Relaxed surfaces of Hf6C4S4Ag (P2/m)

Miller indices refer to the conventional cell with roughly a = 5.9 Å, b = 3.4 Å, c = 12.2 Å, beta = 99.2°. A slab's termination, or an adsorbate's site, needn't be the most stable one. Unless it was free, the lattice is the bulk crystal's, which may come from another functional.

A (001) slab with F added as an adsorbate (Ag2C8FHf12S8), relaxed in r2SCAN with the first 17 atoms held:
31
Lattice="6.7761 0 0 3.3855 5.8697 0 0 0 27.1487" pbc="T T F"
Ag 8.468 4.892 6.564
S 0.039 0.023 8.106
S 3.35 0.022 8.106
S 1.693 2.891 8.106
S 5.081 2.935 8.118
Hf 3.401 1.965 9.721
Hf 6.761 1.965 9.721
Hf 5.08 4.875 9.721
Hf 8.468 4.891 9.738
C 1.694 0.979 10.971
C 5.081 0.974 10.979
C 3.382 3.915 10.979
C 6.779 3.916 10.979
Hf 0 0 12.324
Hf 3.388 0 12.324
Hf 1.693 2.935 12.324
Hf 5.081 2.935 12.324
C 6.775 1.951 13.649
C 5.075 4.894 13.649
C 3.387 1.957 13.656
C 8.475 4.896 13.65
Hf 1.695 0.979 14.929
Hf 5.073 0.993 14.944
Hf 3.395 3.898 14.944
Hf 6.766 3.908 14.948
S 5.081 2.935 16.518
S 8.462 2.952 16.513
S 6.785 5.855 16.513
S 10.136 5.855 16.547
Ag 1.479 0.854 18.225
F 2.595 1.498 19.707
